Relaxed surfaces of MgSe (Cmcm)

Miller indices refer to the conventional cell with roughly a = 3.9 Å, b = 23.7 Å, c = 5.5 Å. A slab's termination, or an adsorbate's site, needn't be the most stable one. Unless it was free, the lattice is the bulk crystal's, which may come from another functional.

A (001) slab (12 Mg and 12 Se atoms), relaxed in r2SCAN:
24
Lattice="3.9711 0 0 -1.9855 11.9323 0 0 0 22.5331" pbc="T T F"
Se 0 1.241 7.01
Se 0 8.901 7.034
Se 0 5.038 7.083
Mg 1.986 2.961 7.26
Mg 1.986 6.865 7.34
Mg 1.986 10.613 7.397
Mg 0 1.321 9.717
Mg 0 5.05 9.78
Mg 0 8.931 9.809
Se 1.986 3.072 9.909
Se 1.986 6.943 9.956
Se 1.986 10.682 9.978
Se 0 1.251 12.555
Se 0 4.989 12.577
Se 0 8.861 12.624
Mg 1.986 3.002 12.724
Mg 1.986 6.883 12.753
Mg 1.986 10.612 12.816
Mg 0 1.32 15.136
Mg 0 5.068 15.193
Mg 0 8.971 15.273
Se 1.986 3.032 15.5
Se 1.986 6.895 15.45
Se 1.986 10.692 15.523

A (150) slab (24 Mg and 24 Se atoms), relaxed in r2SCAN:
48
Lattice="5.4754 0 0 0 15.5222 0 0 0 25.172" pbc="T T F"
Se 4.107 1.365 8.29
Se 1.369 3.952 8.289
Se 4.107 6.539 8.288
Se 1.369 9.126 8.29
Se 4.107 11.712 8.29
Se 1.369 14.299 8.289
Mg 1.369 1.364 8.592
Mg 4.107 3.952 8.59
Mg 1.369 6.539 8.59
Mg 4.107 9.126 8.592
Mg 1.369 11.713 8.593
Mg 4.107 14.3 8.589
Mg 1.369 3.952 11.05
Mg 4.107 6.539 11.048
Mg 4.107 1.365 11.053
Mg 1.369 9.125 11.051
Mg 4.107 11.712 11.051
Mg 1.369 14.3 11.052
Se 1.369 1.365 11.239
Se 4.107 3.952 11.238
Se 1.369 6.538 11.238
Se 4.107 9.125 11.239
Se 1.369 11.712 11.24
Se 4.107 14.3 11.238
Se 4.107 1.364 13.934
Se 1.369 3.951 13.934
Se 4.107 6.538 13.933
Se 1.369 9.125 13.934
Se 4.107 11.713 13.932
Se 1.369 14.3 13.933
Mg 1.369 1.364 14.124
Mg 4.107 3.951 14.122
Mg 1.369 6.538 14.119
Mg 4.107 9.125 14.12
Mg 1.369 11.713 14.121
Mg 4.107 14.3 14.121
Mg 4.107 1.364 16.582
Mg 1.369 3.951 16.582
Mg 4.107 6.538 16.58
Mg 1.369 9.125 16.583
Mg 4.107 11.712 16.579
Mg 1.369 14.299 16.58
Se 1.369 1.364 16.884
Se 4.107 3.951 16.883
Se 1.369 6.537 16.882
Se 4.107 9.126 16.883
Se 1.369 11.713 16.882
Se 4.107 14.299 16.882

A (170) slab (24 Mg and 24 Se atoms), relaxed in r2SCAN with the first 12 atoms held:
48
Lattice="5.4754 0 0 0 18.3182 0 0 0 24.5013" pbc="T T F"
Mg 1.369 12.915 12.126
Se 4.107 12.869 12.073
Mg 4.107 15.516 12.108
Se 1.369 15.568 12.168
Se 4.107 0.008 12.333
Mg 1.369 0.044 12.374
Mg 4.107 2.729 12.455
Se 1.369 2.765 12.496
Se 4.107 5.524 12.661
Mg 1.369 5.575 12.721
Mg 4.107 8.176 12.703
Se 1.369 8.222 12.756
Se 4.107 6.172 7.031
Se 1.369 8.964 7.319
Se 1.369 14.33 7.281
Mg 1.369 6.433 7.364
Mg 4.107 8.747 7.501
Se 4.107 11.557 7.479
Mg 4.107 14.137 7.605
Mg 1.369 11.743 7.74
Mg 1.369 15.933 9.38
Se 4.107 15.918 9.431
Se 1.369 0.248 9.526
Mg 4.107 5.603 9.641
Mg 4.107 0.249 9.731
Se 4.107 2.911 9.702
Se 1.369 5.632 9.827
Mg 1.369 2.873 9.912
Se 4.107 8.529 10.132
Mg 1.369 8.605 10.118
Mg 4.107 11.188 10.099
Se 1.369 11.236 10.245
Mg 4.107 12.65 14.602
Se 4.107 9.934 14.695
Mg 1.369 9.932 14.848
Se 1.369 12.621 14.798
Mg 1.369 15.363 14.772
Mg 4.107 18.034 14.926
Se 4.107 15.354 14.989
Mg 1.369 2.397 15.102
Se 1.369 18.049 15.128
Se 4.107 2.371 15.278
Se 1.369 5.025 15.344
Mg 4.107 4.977 15.379
Mg 4.107 8.779 16.981
Mg 1.369 6.664 17.273
Se 1.369 9.195 17.341
Se 4.107 6.328 17.617

A (130) slab (18 Mg and 18 Se atoms), relaxed in r2SCAN:
36
Lattice="5.4754 0 0 0 13.3365 0 0 0 24.0593" pbc="T T F"
Se 4.107 9.742 7.137
Mg 1.369 9.612 7.512
Se 1.369 2.345 7.716
Se 1.369 7.15 8.04
Mg 4.107 2.363 8.058
Mg 4.107 7.367 8.209
Se 4.107 4.788 8.819
Mg 1.369 4.66 8.924
Se 4.107 13.304 8.963
Mg 1.369 0.202 9.218
Mg 4.107 10.647 9.639
Se 1.369 10.76 9.813
Mg 1.369 8.023 10.641
Se 4.107 8.097 10.784
Mg 4.107 5.428 11.421
Mg 4.107 0.515 11.5
Se 1.369 5.424 11.513
Se 1.369 0.602 11.751
Se 4.107 2.946 12.308
Se 4.107 11.46 12.546
Mg 1.369 3.032 12.559
Mg 1.369 11.455 12.639
Se 1.369 8.787 13.275
Mg 4.107 8.861 13.419
Se 4.107 6.124 14.246
Mg 1.369 6.237 14.42
Mg 4.107 3.345 14.842
Se 1.369 3.58 15.097
Mg 4.107 12.224 15.135
Se 1.369 12.096 15.241
Mg 1.369 9.517 15.85
Mg 1.369 1.184 16.001
Se 4.107 9.734 16.02
Se 4.107 1.203 16.343
Mg 4.107 7.272 16.548
Se 1.369 7.142 16.922
